Relaxed point defects in HfTi3N2 (Amm2)

Each is one defect in a periodic cell, named by the atoms that it adds and removes. Nearby atoms may have rearranged, and its site needn't be the most stable one. Unless it was free, the lattice is the bulk crystal's, which may come from another functional.

One interstitial N atom (Hf12N25Ti36), relaxed in r2SCAN with the lattice free:
73
Lattice="0 6.9215 -7.2133 -9.2445 6.9928 0.0677 -18.4891 14.1282 14.6973" pbc="T T T"
N -6.158 10.397 -5.755
Ti -7.677 11.811 -5.793
N -1.538 6.975 -5.736
Ti -4.625 8.996 -5.623
Ti -3.02 6.754 -4.23
Ti -9.3 13.747 -4.162
N -1.538 5.189 -3.934
Hf -6.162 10.506 -3.554
Hf -9.264 10.564 -3.555
N -6.159 6.95 -2.152
Ti -4.617 8.347 -2.158
Ti -7.695 8.358 -2.159
N -12.323 13.93 -2.067
N -9.241 13.93 -2.067
N -1.538 3.409 -1.965
Ti -4.639 5.541 -1.989
N -7.706 10.443 -1.969
Ti -10.782 12.535 -1.902
Ti -7.681 12.534 -1.921
N -13.867 17.43 -1.903
Ti -3.085 3.383 -0.61
Ti -9.235 10.376 -0.542
Ti -15.402 17.375 -0.495
Hf -6.16 7.044 0.048
Hf -9.231 7.05 0.025
Hf -12.331 14.032 0.135
Ti -4.627 4.892 1.468
N -12.326 10.472 1.542
N -9.239 10.472 1.542
Ti -10.782 11.886 1.543
N -7.715 6.977 1.644
N -15.406 17.461 1.594
Ti -16.938 18.877 1.603
Ti -10.782 9.083 1.658
Ti -7.695 9.067 1.658
N -13.87 13.983 1.713
N -10.782 13.971 1.711
Ti -13.863 16.074 1.724
Ti -15.41 13.912 3.104
Ti -12.331 13.924 3.111
Ti -18.478 20.917 3.179
Hf -12.329 10.568 3.729
Hf -18.48 17.561 3.796
Hf -15.402 17.57 3.794
Ti -10.782 8.427 5.152
N -15.406 14.014 5.197
Ti -16.948 15.411 5.191
Ti -13.87 15.422 5.19
N -10.782 10.523 5.318
Ti -13.875 12.61 5.31
N -21.571 21.004 5.251
N -18.483 21.004 5.251
N -16.942 17.502 5.378
Ti -20.027 19.607 5.373
Ti -16.934 19.603 5.378
N -23.103 24.5 5.447
Ti -12.335 10.461 6.706
Ti -18.474 17.453 6.773
Ti -24.651 24.439 6.854
Hf -18.478 14.103 7.416
Hf -15.404 14.108 7.397
Hf -21.578 21.107 7.441
Ti -13.887 11.954 8.769
Ti -20.027 18.952 8.791
N -21.559 17.549 8.871
N -18.495 17.549 8.871
N -16.939 14.054 8.994
Ti -20.027 16.134 8.974
Ti -16.946 16.146 9.005
N -23.094 21.033 9.061
Ti -24.643 20.976 10.453
Hf -21.545 17.699 11.075
Ti -20.027 15.496 12.455
